Relaxed crystal structures

BiB2Se6 (P42/mnm), relaxed in r2SCAN+rVV10:
{"group": "P4_2/mnm", "cell": {"a": 4.339, "c": 22.918}, "sites": [["Bi", "2a", 0, 0, 0], ["B", "4e", 0, 0, 0.2502], ["Se", "4e", 0, 0, 0.4485], ["Se", "8j", 0.2495, 0.2495, 0.1926]]}

BiB2Se6 (P-1), relaxed in r2SCAN+rVV10:
{"group": "P-1", "cell": {"a": 4.18, "b": 7.428, "c": 16.332, "alpha": 93.8, "beta": 98.15, "gamma": 93.3}, "sites": [["Bi", "2i", 0.2875, 0.2203, 0.0015], ["Se", "2i", 0.8235, 0.0974, 0.1037], ["Se", "2i", 0.2524, 0.5897, 0.1002], ["B", "2i", 0.4402, 0.6459, 0.2161], ["B", "2i", 0.7137, 0.8495, 0.3721], ["Se", "2i", 0.4534, 0.8896, 0.2672], ["Se", "2i", 0.6098, 0.4492, 0.2756], ["Se", "2i", 0.8277, 0.6126, 0.4021], ["Se", "2i", 0.8614, 0.0668, 0.4425]]}

BiB2Se6 (P1), relaxed in r2SCAN+rVV10:
{"group": "P1", "cell": {"a": 4.209, "b": 11.094, "c": 32.459, "alpha": 86.08, "beta": 88.15, "gamma": 102.06}, "sites": [["Se", "1a", 0, 0, 0], ["Se", "1a", 0.6735, 0.3346, 0.0013], ["Se", "1a", 0.3339, 0.6682, 0.002], ["Bi", "1a", 0.5424, 0.0957, 0.0599], ["Bi", "1a", 0.2087, 0.4308, 0.0603], ["Bi", "1a", 0.8767, 0.7671, 0.0608], ["Bi", "1a", 0.4679, 0.9016, 0.9413], ["Bi", "1a", 0.7978, 0.573, 0.9421], ["Bi", "1a", 0.133, 0.2382, 0.9423], ["Se", "1a", 0.0774, 0.1943, 0.1068], ["Se", "1a", 0.7539, 0.5337, 0.1069], ["Se", "1a", 0.4148, 0.8653, 0.1086], ["Se", "1a", 0.9242, 0.8032, 0.8934], ["Se", "1a", 0.2539, 0.4735, 0.8954], ["Se", "1a", 0.5947, 0.1358, 0.8957], ["Se", "1a", 0.0638, 0.0248, 0.3098], ["Se", "1a", 0.2239, 0.3124, 0.2758], ["Se", "1a", 0.4868, 0.1133, 0.2155], ["Se", "1a", 0.6303, 0.3179, 0.1848], ["Se", "1a", 0.4559, 0.5762, 0.2104], ["Se", "1a", 0.2875, 0.8224, 0.2439], ["Se", "1a", 0.1382, 0.5688, 0.3111], ["Se", "1a", 0.0528, 0.7439, 0.3438], ["B", "1a", 0.2656, 0.1455, 0.265], ["B", "1a", 0.429, 0.401, 0.2253], ["B", "1a", 0.2868, 0.6482, 0.2574], ["B", "1a", 0.1445, 0.864, 0.2971], ["Se", "1a", -0.1421, 0.0039, 0.5132], ["Se", "1a", -0.2359, 0.272, 0.4764], ["Se", "1a", -0.4108, 0.0398, 0.4136], ["Se", "1a", 0.521, 0.2279, 0.3801], ["Se", "1a", -0.4431, 0.5003, 0.4124], ["Se", "1a", -0.342, 0.7689, 0.4488], ["Se", "1a", -0.1497, 0.5401, 0.5103], ["Se", "1a", -0.0624, 0.7266, 0.5435], ["B", "1a", -0.2697, 0.0988, 0.4657], ["B", "1a", -0.3781, 0.3325, 0.4247], ["B", "1a", -0.3079, 0.5971, 0.4592], ["B", "1a", -0.1878, 0.8321, 0.5001], ["Se", "1a", 0.4662, 0.1742, 0.5835], ["Se", "1a", -0.1687, 0.2532, 0.6322], ["Se", "1a", 0.2288, 0.3461, 0.5813], ["Se", "1a", 0.3008, 0.564, 0.6826], ["Se", "1a", 0.3293, 0.2916, 0.7234], ["Se", "1a", 0.6019, 0.5311, 0.7802], ["Se", "1a", 0.6685, 0.3433, 0.8142], ["Se", "1a", 0.5024, 0.0579, 0.7891], ["Se", "1a", 0.4342, 0.7921, 0.7512], ["Se", "1a", 0.2317, 0.02, 0.6903], ["Se", "1a", 0.1863, 0.8384, 0.655], ["B", "1a", 0.4175, 0.4688, 0.7306], ["B", "1a", 0.494, 0.2307, 0.7739], ["B", "1a", 0.3866, -0.0375, 0.7414], ["B", "1a", 0.315, 0.7323, 0.6981]]}

BiB2Se6 (P-1), relaxed in r2SCAN+rVV10:
{"group": "P-1", "cell": {"a": 7.204, "b": 9.561, "c": 6.441, "alpha": 81.26, "beta": 76.9, "gamma": 80.6}, "sites": [["Bi", "2i", 0.9265, 0.1176, 0.284], ["B", "2i", 0.3152, 0.2623, 0.8752], ["B", "2i", 0.3582, 0.2612, 0.3516], ["Se", "2i", 0.2327, 0.3695, 0.6062], ["Se", "2i", 0.1721, 0.3522, 0.1481], ["Se", "2i", 0.5985, 0.2898, 0.8295], ["Se", "2i", 0.6217, 0.3326, 0.1767], ["Se", "2i", 0.2276, 0.0582, 0.9512], ["Se", "2i", 0.3921, 0.0388, 0.3711]]}

BiB2Se6 (P2/c), relaxed in r2SCAN+rVV10:
{"group": "P2/c", "cell": {"a": 7.365, "b": 4.216, "c": 34.302, "beta": 103.68}, "sites": [["Bi", "4g", 0.2216, 0.2673, -0.0005], ["Se", "4g", 0.1455, 0.7493, 0.0492], ["Se", "4g", 0.6275, 0.2459, 0.0493], ["B", "4g", 0.6836, 0.3589, 0.1062], ["B", "4g", 0.8752, 0.6092, 0.1847], ["Se", "4g", 0.9219, 0.548, 0.1318], ["Se", "4g", 0.4936, 0.2763, 0.1346], ["Se", "4g", 0.6483, 0.4745, 0.1986], ["Se", "4g", 0.07, 0.8371, 0.2224]]}

BiB2Se6 (P-1), relaxed in r2SCAN+rVV10:
{"group": "P-1", "cell": {"a": 4.192, "b": 5.813, "c": 20.805, "alpha": 99.88, "beta": 92.57, "gamma": 96.49}, "sites": [["Bi", "2i", 0.2849, 0.2162, 0.0748], ["Se", "2i", 0.2166, 0.7545, 0.0222], ["Se", "2i", 0.7878, 0.0366, 0.1548], ["B", "2i", 0.8782, 0.2432, 0.2395], ["B", "2i", 0.9264, 0.367, 0.383], ["Se", "2i", 0.7283, 0.1154, 0.3144], ["Se", "2i", 0.1243, 0.548, 0.249], ["Se", "2i", 0.1801, 0.6422, 0.3644], ["Se", "2i", 0.8666, 0.3176, 0.4714]]}

BiB2Se6 (P-1), relaxed in r2SCAN+rVV10:
{"group": "P-1", "cell": {"a": 4.207, "b": 5.877, "c": 19.557, "alpha": 91.04, "beta": 84.85, "gamma": 95.48}, "sites": [["Bi", "2i", 0.2238, 0.1729, 0.0768], ["Se", "2i", 0.2061, 0.7427, 0.0252], ["Se", "2i", 0.6736, 0.9632, 0.1636], ["B", "2i", 0.7241, 0.1371, 0.2485], ["B", "2i", 0.7032, 0.2169, 0.3979], ["Se", "2i", 0.5445, 0.9898, 0.333], ["Se", "2i", 0.9615, 0.4333, 0.2488], ["Se", "2i", 0.9774, 0.4853, 0.3686], ["Se", "2i", 0.6039, 0.1964, 0.4966]]}

BiB2Se6 (P2/c), relaxed in r2SCAN+rVV10:
{"group": "P2/c", "cell": {"a": 6.715, "b": 4.17, "c": 36.45, "beta": 103.26}, "sites": [["Bi", "4g", 0.0443, 0.2464, 0.0472], ["Se", "4g", 0.7409, 0.2433, -0.0152], ["Se", "4g", 0.7957, 0.7585, 0.0771], ["B", "4g", -0.0156, 0.6609, 0.1247], ["B", "4g", 0.1439, 0.3802, 0.2002], ["Se", "4g", 0.8844, 0.4683, 0.1657], ["Se", "4g", 0.2748, 0.7163, 0.1288], ["Se", "4g", 0.4026, 0.503, 0.1896], ["Se", "4g", 0.1709, 0.1333, 0.2465]]}

BiB2Se6 (P-1), relaxed in r2SCAN+rVV10:
{"group": "P-1", "cell": {"a": 4.172, "b": 13.703, "c": 33.562, "alpha": 89.78, "beta": 84.26, "gamma": 89.67}, "sites": [["Se", "1a", 0, 0, 0], ["Se", "1c", 0, 0.5, 0], ["Se", "2i", 0.5006, 0.2501, 0.0011], ["Bi", "2i", 0.4511, 0.079, 0.059], ["Bi", "2i", -0.0477, 0.3288, 0.0593], ["Bi", "2i", 0.4512, 0.5781, 0.0592], ["Bi", "2i", -0.0519, 0.8263, 0.0583], ["Se", "2i", -0.0865, 0.1592, 0.1069], ["Se", "2i", 0.4121, 0.4104, 0.1067], ["Se", "2i", -0.0874, 0.6581, 0.1071], ["Se", "2i", 0.4083, 0.9056, 0.1056], ["Se", "2i", 0.3585, 0.2855, 0.2011], ["B", "2i", 0.4724, 0.3946, 0.2343], ["B", "2i", 0.6074, 0.599, 0.2532], ["Se", "2i", 0.4621, 0.5241, 0.2095], ["Se", "2i", 0.5906, 0.3761, 0.2875], ["Se", "2i", 0.6509, 0.5415, 0.305], ["Se", "2i", 0.7772, 0.731, 0.2523], ["B", "2i", 0.4552, 0.1604, 0.226], ["B", "2i", 0.5351, 0.9443, 0.2226], ["Se", "2i", 0.3793, 0.051, 0.1912], ["Se", "2i", 0.619, 0.1398, 0.2768], ["Se", "2i", 0.6723, 0.9669, 0.2749], ["Se", "2i", 0.5527, 0.8146, 0.1989], ["Se", "2i", 0.3212, 0.0711, 0.4596], ["B", "2i", 0.2327, 0.9641, 0.4239], ["B", "2i", 0.1221, 0.7599, 0.4025], ["Se", "2i", 0.2569, 0.8334, 0.4472], ["Se", "2i", 0.1201, 0.9842, 0.3704], ["Se", "2i", 1.0799, 0.8193, 0.3511], ["Se", "2i", -0.0337, 0.6267, 0.4017], ["B", "2i", 0.2345, 0.197, 0.4348], ["B", "2i", 0.1749, 0.4128, 0.435], ["Se", "2i", 0.306, 0.3078, 0.4692], ["Se", "2i", 0.0791, 0.2155, 0.3833], ["Se", "2i", 0.0405, 0.3882, 0.3828], ["Se", "2i", 0.1762, 0.5446, 0.4564]]}

BiB2Se6 (P21/c), relaxed in r2SCAN+rVV10:
{"group": "P2_1/c", "cell": {"a": 17.331, "b": 4.433, "c": 22.514, "beta": 108.65}, "sites": [["Bi", "4e", 0.0554, 0.2084, 0.3396], ["Bi", "4e", 0.1624, 0.2557, 0.1835], ["B", "4e", 0.2661, 0.5324, 0.0038], ["B", "4e", 0.3237, 0.1205, 0.9232], ["B", "4e", 0.3715, 0.5958, 0.8395], ["B", "4e", 0.4509, 0.0212, 0.7739], ["Se", "4e", 0.0036, 0.1962, 0.1058], ["Se", "4e", 0.0968, 0.6806, 0.2521], ["Se", "4e", 0.1566, 0.718, 0.0966], ["Se", "4e", 0.1696, 0.2625, 0.481], ["Se", "4e", 0.2249, 0.646, 0.4269], ["Se", "4e", 0.2712, 0.1145, 0.3464], ["Se", "4e", 0.2891, 0.7206, 0.0893], ["Se", "4e", 0.3427, 0.699, 0.2553], ["Se", "4e", 0.3712, 0.1567, 0.5046], ["Se", "4e", 0.4206, 0.6186, 0.415], ["Se", "4e", 0.4489, 0.2552, 0.1947], ["Se", "4e", 0.474, 0.1979, 0.3543]]}
